Relaxed structures: I41/a CaZnF4(112) on P61 In2Se3(10-10)

3 cells of CaZnF4(112) on 1 of In2Se3(10-10), with [1-10] along [1-210]; the film is strained by −2.4% and −2.8% in the plane and +3.3% along its normal. The learned potential PET-MAD placed the film on the substrate, for up to three pairs of terminations. DFT then relaxed up to 6 Å on each side of the interface, with the rest of the substrate held and the rest of the film rigid, and the same atoms of each slab alone.

The interface (36 Ca, 144 F, 48 In, 72 Se and 36 Zn atoms), relaxed in r2SCAN+rVV10:
336
Lattice="7.2031 0 0 0 19.3163 0 0 0 57.6" pbc="T T F"
Se 5.067 2.857 7.179
Se 4.628 10.372 7.44
Se 2.423 6.289 7.454
Se 2.018 13.69 7.581
Se 2.478 18.684 7.587
Se 5.296 15.627 7.739
In 2.98 3.968 8.108
In 4.662 0.604 8.18
In 4.364 12.811 8.159
In 2.749 16.016 8.276
Se 5.8 6.843 9.354
Se 1.232 9.594 9.537
Se 1.254 2.766 9.591
In 1.194 6.951 9.616
In 5.759 9.678 9.618
In 6.253 16.294 9.995
In 1.425 19.25 9.988
Se 6.122 12.696 10.112
Se 5.993 19.046 10.145
Se 1.54 16.506 10.559
Se 5.126 3.634 11.549
In 4.76 6.54 11.721
Se 2.163 12.815 11.725
In 2.555 3.28 11.834
In 2.267 10.158 11.839
Se 2.17 6.09 11.878
Se 4.711 9.368 12.042
In 4.662 13.394 12.045
Se 4.597 16.055 11.988
Se 2.922 0.422 12.063
Se 6.079 18.993 13.814
Se 6.271 6.388 13.936
Se 0.728 10.049 13.923
In 6.081 3.753 13.957
Se 1.41 15.774 13.979
In 1.287 0.534 14.053
In 1.052 12.889 14.129
Se 1.401 3.168 14.206
In 6.03 16.108 14.199
Se 5.689 13.268 14.377
Se 2.241 6.829 15.637
Se 4.87 9.607 15.821
Se 4.669 2.896 15.926
In 4.794 6.973 15.996
In 2.225 9.669 16.021
In 4.978 0.011 16.161
In 2.409 16.631 16.186
Se 2.534 12.555 16.256
Se 2.333 19.265 16.362
Se 4.962 16.488 16.545
Se 1.514 3.61 17.805
In 1.173 6.45 17.983
Se 5.802 12.826 17.976
In 6.151 3.23 18.053
In 5.916 10.192 18.129
Se 5.793 6.116 18.203
In 1.122 13.412 18.225
Se 0.932 16.046 18.247
Se 6.476 0.391 18.259
Se 1.124 9.335 18.369
Se 2.478 18.993 20.052
In 2.48 3.753 20.195
Se 2.67 6.388 20.174
Se 4.329 10.049 20.161
Se 5.012 15.774 20.217
In 4.889 0.534 20.291
Se 5.002 3.168 20.444
In 4.654 12.889 20.367
In 2.428 16.108 20.437
Se 2.088 13.268 20.615
Se 5.843 6.829 21.875
Se 1.269 9.607 22.058
Se 1.067 2.896 22.164
In 1.193 6.973 22.234
In 5.827 9.669 22.259
In 1.377 0.011 22.399
In 6.01 16.631 22.425
Se 6.136 12.555 22.494
Se 5.934 19.265 22.6
Se 1.36 16.488 22.783
Se 5.115 3.61 24.043
In 4.775 6.45 24.221
Se 2.201 12.826 24.214
In 2.55 3.23 24.291
Se 2.191 6.116 24.441
In 2.314 10.192 24.367
Se 2.874 0.391 24.497
In 4.723 13.412 24.463
Se 4.534 16.046 24.485
Se 4.726 9.335 24.607
Se 6.113 18.945 26.146
In 6.089 3.755 26.424
Se 6.243 6.398 26.412
In 1.287 0.505 26.534
Se 0.802 10.08 26.47
Se 1.39 15.787 26.497
In 1.067 12.959 26.596
Se 1.405 3.157 26.698
In 6.008 16.078 26.681
Se 5.688 13.219 26.842
Se 2.16 6.952 28.12
Se 4.937 9.569 28.227
Se 4.754 2.923 28.432
In 4.711 6.934 28.444
In 2.368 9.933 28.538
In 5.01 19.216 28.483
In 2.38 16.665 28.735
Se 2.53 12.694 28.783
Se 2.43 19.306 28.806
Se 4.913 16.371 29.007
In 6.597 2.622 30.23
In 1.035 6.144 30.27
Se 6.658 0.08 30.383
In 6.109 10.274 30.411
In 0.819 13.637 30.485
Se 5.709 5.967 30.561
Se 5.646 12.737 30.608
Se 0.781 16.184 30.694
Se 1.684 3.686 30.819
Se 1.233 9.336 30.849
F 5.509 9.106 32.092
F 5.841 2.593 32.239
F 1.242 6.607 32.431
F 1.373 12.97 32.487
F 5.985 15.252 32.526
F 1.337 0.012 32.73
F 3.01 15.332 32.764
F 2.94 8.769 33.147
F 4.448 18.913 33.135
F 2.943 2.425 33.175
Zn 1.14 3.679 33.218
Zn 1.17 16.546 33.153
F 4.323 6.081 33.272
Zn 1.181 10.058 33.261
F 4.272 12.505 33.406
Ca 6.494 0.534 33.497
Ca 6.323 7.053 33.487
F 6.728 4.801 33.622
F 6.731 11.089 33.607
Ca 6.371 13.416 33.592
Ca 4.684 16.671 33.593
Zn 2.871 0.555 33.66
Ca 4.622 3.836 33.675
Zn 2.666 6.938 33.737
F 6.789 17.562 33.729
Ca 4.526 10.292 33.765
Zn 2.777 13.708 33.755
F 2.399 4.765 34.321
F 0.598 8.522 34.342
F 0.865 14.914 34.328
F 2.526 17.373 34.338
F 0.551 2.232 34.38
F 2.41 10.97 34.426
F 4.912 1.826 34.742
F 4.943 8.333 34.806
F 4.707 14.701 34.798
F 2.564 0.535 35.585
F 2.511 13.379 35.642
F 2.563 7.021 35.656
F 6.637 0.217 35.812
F 6.634 6.632 35.787
F 6.594 13.137 35.843
F 4.771 4.388 35.858
F 4.779 10.817 35.931
F 4.804 17.226 35.856
F 0.632 10.467 36.442
F 0.664 16.903 36.434
F 0.671 4.038 36.46
Zn 4.522 1.672 36.612
Ca 0.886 1.795 36.685
Ca 2.703 4.968 36.734
Zn 4.485 8.135 36.664
Ca 0.854 8.234 36.709
Ca 2.689 11.405 36.742
Zn 4.508 14.591 36.697
Ca 0.899 14.688 36.714
Ca 2.713 17.838 36.681
Zn 6.299 5.064 36.847
Zn 6.304 17.946 36.842
Zn 6.306 11.539 36.869
F 2.965 2.729 37.005
F 2.93 9.174 37.055
F 2.944 15.613 37.076
F 6.046 2.363 37.569
F 4.329 6.435 37.566
F 6.04 8.767 37.604
F 4.318 12.886 37.581
F 6.065 15.234 37.598
F 4.327 19.313 37.551
F 1.101 6.24 37.889
F 1.101 12.679 37.889
F 1.101 19.118 37.889
F 6.048 4.875 38.732
F 6.048 11.314 38.732
F 6.048 17.753 38.732
F 1.107 2.281 39.04
F 1.107 8.719 39.04
F 1.107 15.158 39.04
F 2.902 4.658 39.06
F 2.902 11.097 39.06
F 2.902 17.536 39.06
F 4.223 1.99 39.563
F 4.223 8.429 39.563
F 4.223 14.868 39.563
Zn 0.908 6.106 39.803
Zn 0.908 12.544 39.803
Zn 0.908 18.983 39.803
Ca 6.278 2.909 39.896
Ca 4.466 6.176 39.893
Ca 6.278 9.348 39.896
Ca 4.466 12.614 39.893
Ca 6.278 15.786 39.896
Ca 4.466 19.053 39.893
Zn 2.631 2.98 39.985
Zn 2.631 9.419 39.985
Zn 2.631 15.858 39.985
F 6.52 0.656 40.222
F 6.52 7.095 40.222
F 6.52 13.534 40.222
F 2.435 0.362 40.748
F 0.646 4.423 40.725
F 2.435 6.801 40.748
F 0.646 10.862 40.725
F 2.435 13.24 40.748
F 0.646 17.301 40.725
F 4.703 4.211 41.057
F 4.703 10.649 41.057
F 4.703 17.088 41.057
F 2.446 2.846 41.9
F 2.446 9.284 41.9
F 2.446 15.723 41.9
F 4.708 0.251 42.208
F 6.503 2.629 42.228
F 4.708 6.69 42.208
F 6.503 9.067 42.228
F 4.708 13.128 42.208
F 6.503 15.506 42.228
F 0.622 6.399 42.731
F 0.622 12.838 42.731
F 0.622 19.277 42.731
Zn 4.51 4.076 42.971
Zn 4.51 10.515 42.971
Zn 4.51 16.953 42.971
Ca 2.676 0.879 43.063
Ca 0.864 4.146 43.061
Ca 2.676 7.318 43.063
Ca 0.864 10.585 43.061
Ca 2.676 13.757 43.063
Ca 0.864 17.023 43.061
Zn 6.232 0.95 43.153
Zn 6.232 7.389 43.153
Zn 6.232 13.828 43.153
F 2.919 5.066 43.39
F 2.919 11.504 43.39
F 2.919 17.943 43.39
F 4.248 2.393 43.893
F 6.036 4.771 43.915
F 4.248 8.832 43.893
F 6.036 11.21 43.915
F 4.248 15.271 43.893
F 6.036 17.649 43.915
F 1.101 2.181 44.225
F 1.101 8.62 44.225
F 1.101 15.059 44.225
F 6.048 0.816 45.067
F 6.048 7.255 45.067
F 6.048 13.694 45.067
F 2.861 0.614 45.379
F 1.131 4.655 45.4
F 2.861 7.053 45.379
F 1.131 11.094 45.4
F 2.861 13.491 45.379
F 1.131 17.532 45.4
F 4.152 4.338 45.933
F 4.152 10.777 45.933
F 4.152 17.216 45.933
Zn 0.89 1.995 46.128
Zn 0.89 8.434 46.128
Zn 0.89 14.872 46.128
Ca 6.233 5.263 46.167
Ca 6.233 11.702 46.167
Ca 6.233 18.141 46.167
Ca 4.437 2.098 46.27
Ca 4.437 8.537 46.27
Ca 4.437 14.976 46.27
Zn 2.608 5.424 46.413
Zn 2.608 11.862 46.413
Zn 2.608 18.301 46.413
F 6.504 3.01 46.49
F 6.504 9.449 46.49
F 6.504 15.887 46.49
F 0.703 0.285 47.043
F 0.703 6.724 47.043
F 0.703 13.163 47.043
F 2.387 2.644 47.158
F 2.387 9.082 47.158
F 2.387 15.521 47.158
F 4.499 0.089 47.406
F 4.499 6.528 47.406
F 4.499 12.967 47.406
F 2.42 5.14 48.342
F 2.42 11.578 48.342
F 2.42 18.017 48.342
F 6.372 5.013 48.377
F 6.372 11.452 48.377
F 6.372 17.891 48.377
F 4.712 2.516 48.579
F 4.712 8.954 48.579
F 4.712 15.393 48.579
F 0.479 2.186 49.064
F 0.479 8.625 49.064
F 0.479 15.064 49.064
Ca 2.584 3.127 49.389
Zn 4.398 6.279 49.363
Ca 0.678 6.389 49.393
Ca 2.584 9.566 49.389
Zn 4.398 12.718 49.363
Ca 0.678 12.827 49.393
Ca 2.584 16.005 49.389
Zn 4.398 19.156 49.363
Ca 0.678 19.266 49.393
Zn 6.209 3.418 49.487
Zn 6.209 9.857 49.487
Zn 6.209 16.296 49.487
F 2.787 0.869 49.915
F 2.787 7.308 49.915
F 2.787 13.747 49.915
F 4.433 4.457 50.183
F 4.433 10.896 50.183
F 4.433 17.335 50.183
F 5.905 0.556 50.272
F 5.905 6.995 50.272
F 5.905 13.433 50.272
F 0.67 4.307 50.404
F 0.67 10.746 50.404
F 0.67 17.184 50.404

The strained slab of I41/a CaZnF4(112) alone (36 Ca, 144 F and 36 Zn atoms), relaxed in r2SCAN+rVV10:
216
Lattice="7.2031 0 0 0 19.3163 0 0 0 32" pbc="T T F"
F 6.499 2.738 7.097
F 6.498 9.177 7.097
F 6.498 15.616 7.098
F 1.249 0.033 7.228
F 1.249 6.472 7.228
F 1.249 12.911 7.228
F 2.733 2.579 7.304
F 2.733 9.017 7.304
F 2.733 15.456 7.305
F 4.36 6.18 7.577
F 4.36 12.619 7.577
F 4.361 19.058 7.576
Zn 0.936 3.641 8.018
Zn 0.936 10.08 8.018
Zn 0.936 16.519 8.018
Ca 6.469 0.658 8.095
Zn 2.751 0.768 8.133
Ca 4.564 3.918 8.095
Ca 6.469 7.097 8.095
Zn 2.751 7.206 8.133
Ca 4.564 10.356 8.095
Ca 6.469 13.535 8.095
Zn 2.751 13.645 8.133
Ca 4.564 16.795 8.095
F 6.66 4.864 8.425
F 6.66 11.303 8.425
F 6.66 17.742 8.425
F 2.443 4.529 8.9
F 2.443 10.968 8.9
F 2.443 17.406 8.9
F 4.739 1.909 9.141
F 0.804 2.021 9.097
F 4.738 8.348 9.142
F 0.804 8.46 9.097
F 4.738 14.786 9.142
F 0.804 14.899 9.097
F 2.664 0.511 10.085
F 2.664 6.95 10.085
F 2.664 13.389 10.085
F 4.761 4.394 10.327
F 4.761 10.832 10.327
F 4.761 17.271 10.327
F 6.452 0.319 10.434
F 6.452 6.758 10.434
F 6.452 13.197 10.434
F 0.647 4.038 10.969
F 0.647 10.477 10.969
F 0.647 16.916 10.969
Zn 4.535 1.624 11.075
Zn 4.535 8.062 11.075
Zn 4.535 14.501 11.075
Ca 2.715 4.946 11.222
Ca 2.715 11.385 11.222
Ca 2.715 17.824 11.222
Ca 0.912 1.781 11.316
Ca 0.912 8.22 11.316
Ca 0.912 14.659 11.316
Zn 6.261 5.048 11.352
Zn 6.26 11.487 11.352
Zn 6.261 17.926 11.352
F 2.992 2.705 11.545
F 2.992 9.144 11.545
F 2.992 15.583 11.545
F 6.018 2.395 12.073
F 4.298 6.43 12.106
F 6.018 8.834 12.073
F 4.298 12.869 12.106
F 6.018 15.273 12.073
F 4.298 19.307 12.106
F 1.106 6.23 12.412
F 1.106 12.669 12.412
F 1.106 19.108 12.412
F 6.053 4.865 13.255
F 6.053 11.304 13.255
F 6.053 17.743 13.255
F 1.112 2.27 13.563
F 2.907 4.648 13.583
F 1.112 8.709 13.563
F 2.907 11.087 13.583
F 1.112 15.148 13.563
F 2.907 17.525 13.583
F 4.228 1.98 14.086
F 4.228 8.419 14.086
F 4.228 14.857 14.086
Zn 0.913 6.095 14.326
Zn 0.913 12.534 14.326
Zn 0.913 18.973 14.326
Ca 6.283 2.898 14.419
Ca 4.47 6.165 14.416
Ca 6.283 9.337 14.419
Ca 4.47 12.604 14.416
Ca 6.283 15.776 14.419
Ca 4.47 19.043 14.416
Zn 2.635 2.97 14.508
Zn 2.635 9.409 14.508
Zn 2.635 15.847 14.508
F 6.525 0.646 14.745
F 6.525 7.085 14.745
F 6.525 13.524 14.745
F 0.651 4.413 15.248
F 0.651 10.851 15.248
F 0.651 17.29 15.248
F 2.44 0.352 15.271
F 2.44 6.791 15.271
F 2.44 13.23 15.271
F 4.707 4.2 15.58
F 4.707 10.639 15.58
F 4.707 17.078 15.58
F 2.451 2.835 16.423
F 2.451 9.274 16.423
F 2.451 15.713 16.423
F 4.713 0.24 16.731
F 4.713 6.679 16.731
F 4.713 13.118 16.731
F 6.508 2.618 16.751
F 6.508 9.057 16.751
F 6.508 15.496 16.751
F 0.626 6.389 17.254
F 0.626 12.828 17.254
F 0.626 19.267 17.254
Zn 4.515 4.065 17.494
Zn 4.515 10.504 17.494
Zn 4.515 16.943 17.494
Ca 2.681 0.869 17.587
Ca 0.869 4.136 17.584
Ca 2.681 7.308 17.587
Ca 0.869 10.574 17.584
Ca 2.681 13.746 17.587
Ca 0.869 17.013 17.584
Zn 6.237 0.94 17.676
Zn 6.237 7.379 17.676
Zn 6.237 13.818 17.676
F 2.924 5.055 17.913
F 2.924 11.494 17.913
F 2.924 17.933 17.913
F 4.253 2.383 18.416
F 6.041 4.761 18.439
F 4.253 8.822 18.416
F 6.041 11.2 18.439
F 4.253 15.261 18.416
F 6.041 17.639 18.439
F 1.106 2.171 18.748
F 1.106 8.609 18.748
F 1.106 15.048 18.748
F 6.053 0.806 19.59
F 6.053 7.244 19.59
F 6.053 13.683 19.59
F 2.865 0.603 19.902
F 1.135 4.645 19.924
F 2.865 7.042 19.902
F 1.135 11.083 19.924
F 2.865 13.481 19.902
F 1.135 17.522 19.924
F 4.156 4.328 20.456
F 4.156 10.767 20.456
F 4.156 17.206 20.456
Zn 0.895 1.984 20.651
Ca 6.238 5.253 20.69
Zn 0.895 8.423 20.651
Ca 6.238 11.692 20.69
Zn 0.895 14.862 20.651
Ca 6.238 18.131 20.69
Ca 4.442 2.088 20.793
Ca 4.442 8.527 20.793
Ca 4.442 14.965 20.793
Zn 2.613 5.413 20.936
Zn 2.613 11.852 20.936
Zn 2.613 18.291 20.936
F 6.508 2.999 21.013
F 6.508 9.438 21.013
F 6.508 15.877 21.013
F 0.708 0.275 21.566
F 0.708 6.714 21.566
F 0.708 13.153 21.566
F 2.391 2.633 21.681
F 2.391 9.072 21.681
F 2.391 15.511 21.681
F 4.504 0.079 21.929
F 4.504 6.518 21.929
F 4.504 12.956 21.929
F 6.377 5.003 22.9
F 2.424 5.129 22.865
F 6.377 11.442 22.9
F 2.424 11.568 22.865
F 6.377 17.881 22.9
F 2.424 18.007 22.865
F 4.717 2.505 23.102
F 4.717 8.944 23.102
F 4.717 15.383 23.102
F 0.484 2.176 23.587
F 0.484 8.615 23.587
F 0.484 15.054 23.587
Ca 2.589 3.117 23.913
Zn 4.402 6.269 23.886
Ca 0.683 6.378 23.916
Ca 2.589 9.556 23.913
Zn 4.402 12.707 23.886
Ca 0.683 12.817 23.916
Ca 2.589 15.994 23.913
Zn 4.402 19.146 23.886
Ca 0.683 19.256 23.916
Zn 6.213 3.408 24.01
Zn 6.213 9.846 24.01
Zn 6.213 16.285 24.01
F 2.792 0.859 24.438
F 2.792 7.298 24.438
F 2.792 13.736 24.438
F 4.437 4.447 24.706
F 4.437 10.886 24.706
F 4.437 17.325 24.706
F 5.91 0.545 24.795
F 5.91 6.984 24.795
F 5.91 13.423 24.795
F 0.675 4.296 24.927
F 0.675 10.735 24.927
F 0.675 17.174 24.927

The interface (36 Ca, 144 F, 48 In, 72 Se and 36 Zn atoms), relaxed in r2SCAN+rVV10:
336
Lattice="7.2031 0 0 0 19.3163 0 0 0 60.48" pbc="T T F"
Se 1.992 7.139 7.821
Se 1.872 12.246 7.972
Se 4.863 9.611 8.144
In 4.394 7.189 8.694
In 2.194 9.88 8.693
Se 1.607 3.582 9.92
Se 5.685 5.518 9.98
Se 6.052 0.214 10.08
Se 5.806 12.927 10.143
In 1.224 13.556 10.137
Se 1.3 16.096 10.076
In 0.967 6.34 10.155
In 5.927 10.398 10.44
In 6.468 2.644 10.476
Se 0.909 9.1 10.802
Se 2.375 19.102 12.112
Se 2.63 6.308 12.228
In 2.626 3.654 12.336
Se 4.257 10.029 12.317
Se 4.916 15.878 12.32
In 4.848 0.385 12.356
In 2.253 16.042 12.436
In 4.637 13.115 12.5
Se 2.059 13.185 12.607
Se 5.124 3.087 12.685
Se 5.843 6.829 13.955
Se 1.269 9.607 14.138
Se 1.067 2.896 14.243
In 1.193 6.973 14.313
In 5.827 9.669 14.339
In 1.377 0.011 14.479
In 6.01 16.631 14.504
Se 6.136 12.555 14.574
Se 5.934 19.265 14.679
Se 1.36 16.488 14.863
Se 5.115 3.61 16.123
In 4.775 6.45 16.301
Se 2.201 12.826 16.294
In 2.55 3.23 16.371
In 2.314 10.192 16.447
Se 2.191 6.116 16.521
In 4.723 13.412 16.542
Se 2.874 0.391 16.577
Se 4.534 16.046 16.564
Se 4.726 9.335 16.686
Se 6.079 18.993 18.369
In 6.081 3.753 18.513
Se 6.271 6.388 18.491
Se 0.728 10.049 18.479
Se 1.41 15.774 18.534
In 1.287 0.534 18.608
In 1.052 12.889 18.685
Se 1.401 3.168 18.762
In 6.03 16.108 18.755
Se 5.689 13.268 18.933
Se 2.241 6.829 20.193
Se 4.87 9.607 20.376
Se 4.669 2.896 20.481
In 4.794 6.973 20.551
In 2.225 9.669 20.577
In 4.978 0.011 20.717
In 2.409 16.631 20.742
Se 2.534 12.555 20.812
Se 2.333 19.265 20.917
Se 4.962 16.488 21.101
Se 1.514 3.61 22.361
In 1.173 6.45 22.539
Se 5.802 12.826 22.532
In 6.151 3.23 22.609
In 5.916 10.192 22.685
Se 6.476 0.391 22.815
Se 5.793 6.116 22.759
In 1.122 13.412 22.78
Se 0.932 16.046 22.802
Se 1.124 9.335 22.924
Se 2.478 18.993 24.607
Se 2.67 6.388 24.729
Se 4.329 10.049 24.717
In 4.889 0.534 24.846
In 2.48 3.753 24.751
Se 5.012 15.774 24.773
In 4.654 12.889 24.923
Se 5.002 3.168 25
In 2.428 16.108 24.993
Se 2.088 13.268 25.171
Se 5.843 6.829 26.431
Se 1.269 9.607 26.614
Se 1.067 2.896 26.719
In 1.193 6.973 26.789
In 5.827 9.669 26.815
In 1.377 0.011 26.955
In 6.01 16.631 26.98
Se 6.136 12.555 27.05
Se 5.934 19.265 27.155
Se 1.36 16.488 27.339
Se 2.066 12.677 28.486
Se 5.094 3.611 28.764
In 4.906 6.467 28.849
In 2.503 3.433 28.872
In 4.54 13.239 28.92
Se 2.25 6.239 29.009
In 2.333 10.024 28.97
Se 2.791 0.448 29.061
Se 4.62 15.913 29.113
Se 4.822 9.463 29.174
Se 5.907 18.976 30.715
In 0.979 0.72 30.843
In 0.901 12.454 30.835
Se 1.497 15.167 30.939
In 6.021 4.172 31.158
Se 5.992 6.692 31.151
In 6.125 15.463 31.204
Se 1.284 3.251 31.28
Se 5.54 12.871 31.332
Se 1.431 10.066 31.41
In 4.664 0.649 32.709
In 2.722 16.413 32.781
Se 2.203 18.936 32.948
Se 4.463 3.182 33.008
Se 5.207 16.641 33.295
F 2.202 15.109 34.395
F 2.483 2.037 34.818
F 2.978 8.636 34.753
F 4.751 12.642 34.759
F 4.979 19.275 34.758
F 6.724 2.04 34.949
F 4.992 5.961 34.972
F 6.404 8.543 35.024
F 0.831 12.072 35.155
F 0.891 5.706 35.278
F 6.59 14.736 35.328
Zn 4.789 3.328 35.435
Zn 4.615 9.555 35.609
Zn 4.857 16.003 35.6
F 0.748 18.506 35.64
Ca 1.091 9.831 35.661
Ca 1.108 3.431 35.814
Ca 2.989 6.575 35.763
Zn 6.504 6.717 35.822
Zn 6.331 12.844 35.784
Ca 2.822 13.037 35.777
F 3.194 17.18 35.85
Ca 2.856 0.187 35.883
Zn 6.502 0.458 35.997
F 3.157 10.814 36.003
Ca 1.003 16.265 36.004
F 3.198 4.334 36.089
F 6.076 10.681 36.377
F 4.509 1.726 36.645
F 6.2 4.045 36.608
F 4.145 14.605 36.69
F 6.132 16.915 36.733
F 1.222 7.879 36.807
F 4.471 8.014 36.787
F 1.124 1.418 37.027
F 1.341 14.277 37.006
F 6.176 12.947 37.743
F 6.143 0.047 37.85
F 6.352 6.519 37.785
F 1.198 10.428 37.917
F 1.272 3.922 38.094
F 2.932 6.328 38.124
F 3.025 12.638 38.106
F 3.021 19.185 38.124
F 1.293 16.804 38.166
F 4.342 10.034 38.624
F 4.351 3.626 38.705
Zn 1.012 7.63 38.742
F 4.347 16.461 38.722
Zn 1.003 1.278 38.934
Ca 6.412 4.523 38.911
Ca 6.37 10.972 38.898
Zn 1.013 14.098 38.882
Ca 4.56 14.206 38.943
Ca 4.589 1.389 38.956
Ca 4.6 7.789 39
Zn 2.701 10.967 39.032
Ca 6.398 17.389 38.976
Zn 2.771 4.636 39.061
Zn 2.818 17.531 39.092
F 6.679 8.734 39.211
F 6.635 2.296 39.315
F 6.642 15.126 39.263
F 2.484 8.467 39.723
F 2.546 1.953 39.832
F 0.782 6.024 39.811
F 0.753 12.411 39.783
F 2.532 14.771 39.841
F 0.774 18.9 39.817
F 4.788 5.805 40.114
F 4.788 12.244 40.114
F 4.788 18.683 40.114
F 2.531 4.44 40.957
F 2.531 10.879 40.957
F 2.531 17.318 40.957
F 4.793 1.846 41.266
F 6.588 4.223 41.286
F 4.793 8.284 41.266
F 6.588 10.662 41.286
F 4.793 14.723 41.266
F 6.588 17.101 41.286
F 0.707 1.555 41.789
F 0.707 7.994 41.789
F 0.707 14.433 41.789
Zn 4.595 5.67 42.028
Zn 4.595 12.109 42.028
Zn 4.595 18.548 42.028
Ca 2.761 2.474 42.121
Ca 0.949 5.741 42.119
Ca 2.761 8.913 42.121
Ca 0.949 12.18 42.119
Ca 2.761 15.351 42.121
Ca 0.949 18.618 42.119
Zn 6.317 2.545 42.211
Zn 6.317 8.984 42.211
Zn 6.317 15.423 42.211
F 3.004 0.221 42.448
F 3.004 6.66 42.448
F 3.004 13.099 42.448
F 4.333 3.988 42.951
F 6.121 6.366 42.973
F 4.333 10.427 42.951
F 6.121 12.805 42.973
F 4.333 16.866 42.951
F 6.121 19.244 42.973
F 1.186 3.776 43.282
F 1.186 10.214 43.282
F 1.186 16.653 43.282
F 6.133 2.411 44.125
F 6.133 8.85 44.125
F 6.133 15.288 44.125
F 1.192 6.255 44.433
F 1.192 12.693 44.433
F 1.192 19.132 44.433
F 2.987 2.194 44.453
F 2.987 8.632 44.453
F 2.987 15.071 44.453
F 4.308 5.964 44.957
F 4.308 12.403 44.957
F 4.308 18.842 44.957
Zn 0.994 3.641 45.196
Zn 0.994 10.08 45.196
Zn 0.994 16.518 45.196
Ca 6.363 0.444 45.289
Ca 4.551 3.711 45.287
Ca 6.363 6.883 45.289
Ca 4.551 10.15 45.287
Ca 6.363 13.322 45.289
Ca 4.551 16.589 45.287
Zn 2.716 0.515 45.378
Zn 2.716 6.954 45.378
Zn 2.716 13.393 45.378
F 6.605 4.63 45.616
F 6.605 11.069 45.616
F 6.605 17.508 45.616
F 0.731 1.958 46.119
F 2.52 4.337 46.141
F 0.731 8.397 46.119
F 2.52 10.775 46.141
F 0.731 14.836 46.119
F 2.52 17.214 46.141
F 4.788 1.746 46.45
F 4.788 8.185 46.45
F 4.788 14.624 46.45
F 2.531 0.381 47.293
F 2.531 6.82 47.293
F 2.531 13.259 47.293
F 6.547 0.179 47.605
F 4.817 4.22 47.626
F 6.547 6.618 47.605
F 4.817 10.659 47.626
F 6.547 13.056 47.605
F 4.817 17.098 47.626
F 0.635 3.903 48.159
F 0.635 10.342 48.159
F 0.635 16.781 48.159
Zn 4.577 1.56 48.354
Ca 2.717 4.828 48.392
Zn 4.577 7.998 48.354
Ca 2.717 11.267 48.392
Zn 4.577 14.437 48.354
Ca 2.717 17.706 48.392
Ca 0.92 1.663 48.495
Ca 0.92 8.102 48.495
Ca 0.92 14.541 48.495
Zn 6.295 4.989 48.639
Zn 6.295 11.427 48.639
Zn 6.295 17.866 48.639
F 2.987 2.575 48.715
F 2.987 9.014 48.715
F 2.987 15.453 48.715
F 4.39 6.289 49.268
F 4.39 12.728 49.268
F 4.39 19.167 49.268
F 6.073 2.209 49.383
F 6.073 8.648 49.383
F 6.073 15.086 49.383
F 0.983 6.093 49.631
F 0.983 12.532 49.631
F 0.983 18.971 49.631
F 2.856 4.579 50.603
F 6.106 4.705 50.567
F 2.856 11.017 50.603
F 6.106 11.143 50.567
F 2.856 17.456 50.603
F 6.106 17.582 50.567
F 1.196 2.081 50.805
F 1.196 8.519 50.805
F 1.196 14.958 50.805
F 4.165 1.751 51.289
F 4.165 8.19 51.289
F 4.165 14.629 51.289
Ca 6.271 2.692 51.615
Zn 0.881 5.844 51.588
Ca 4.365 5.954 51.618
Ca 6.271 9.131 51.615
Zn 0.881 12.283 51.588
Ca 4.365 12.392 51.618
Ca 6.271 15.57 51.615
Zn 0.881 18.721 51.588
Ca 4.365 18.831 51.618
Zn 2.692 2.983 51.712
Zn 2.692 9.422 51.712
Zn 2.692 15.861 51.712
F 6.474 0.434 52.14
F 6.474 6.873 52.14
F 6.474 13.312 52.14
F 0.916 4.022 52.409
F 0.916 10.461 52.409
F 0.916 16.9 52.409
F 2.389 0.121 52.498
F 2.389 6.56 52.498
F 2.389 12.998 52.498
F 4.357 3.872 52.629
F 4.357 10.311 52.629
F 4.357 16.749 52.629
